Relaxed crystal structures

Li8TiS6 (P63cm), relaxed in r2SCAN:
{"group": "P6_3cm", "cell": {"a": 6.871, "c": 13.35}, "sites": [["Li", "4b", "1/3", "2/3", 0], ["Li", "6c", 0.3201, 0, 0.1355], ["Li", "6c", 0.3769, 0, 0.7705], ["Ti", "2a", 0, 0, 0.4033], ["S", "2a", 0, 0, 0.2309], ["S", "4b", "1/3", "2/3", 0.1855], ["S", "6c", 0.3137, 0, 0.9513]]}

Li8GeO6 (P63cm), relaxed in r2SCAN:
{"group": "P6_3cm", "cell": {"a": 5.473, "c": 10.673}, "sites": [["Li", "4b", "1/3", "2/3", 0], ["Li", "6c", 0.3125, 0, 0.1399], ["Li", "6c", 0.3969, 0, 0.7793], ["Ge", "2a", 0, 0, 0.4108], ["O", "2a", 0, 0, 0.2427], ["O", "4b", "1/3", "2/3", 0.1911], ["O", "6c", 0.3065, 0, 0.9578]]}

Rb8SnO6 (P63cm), relaxed in r2SCAN:
{"group": "P6_3cm", "cell": {"a": 7.373, "c": 15.524}, "sites": [["Rb", "4b", "1/3", "2/3", 0], ["Rb", "6c", 0.2792, 0, 0.1424], ["Rb", "6c", 0.4051, 0, 0.7952], ["Sn", "2a", 0, 0, 0.4199], ["O", "2a", 0, 0, 0.2905], ["O", "4b", "1/3", "2/3", 0.1855], ["O", "6c", 0.2541, 0, 0.9608]]}

Na8SnO6 (P63cm), relaxed in r2SCAN:
{"group": "P6_3cm", "cell": {"a": 6.401, "c": 12.692}, "sites": [["Na", "4b", "1/3", "2/3", 0], ["Na", "6c", 0.3009, 0, 0.1406], ["Na", "6c", 0.4, 0, 0.7842], ["Sn", "2a", 0, 0, 0.4127], ["O", "2a", 0, 0, 0.2553], ["O", "4b", "1/3", "2/3", 0.1896], ["O", "6c", 0.2929, 0, 0.9586]]}

Li8TiO6 (P63cm), relaxed in r2SCAN:
{"group": "P6_3cm", "cell": {"a": 5.523, "c": 10.72}, "sites": [["Li", "4b", "1/3", "2/3", 0], ["Li", "6c", 0.3148, 0, 0.1385], ["Li", "6c", 0.4005, 0, 0.7784], ["Ti", "2a", 0, 0, 0.4099], ["O", "2a", 0, 0, 0.238], ["O", "4b", "1/3", "2/3", 0.1908], ["O", "6c", 0.3142, 0, 0.9571]]}

Li8SiO6 (P63cm), relaxed in r2SCAN:
{"group": "P6_3cm", "cell": {"a": 5.389, "c": 10.572}, "sites": [["Li", "4b", "1/3", "2/3", 0], ["Li", "6c", 0.3087, 0, 0.1416], ["Li", "6c", 0.3931, 0, 0.7822], ["Si", "2a", 0, 0, 0.4122], ["O", "2a", 0, 0, 0.2545], ["O", "4b", "1/3", "2/3", 0.1921], ["O", "6c", 0.2887, 0, 0.9587]]}
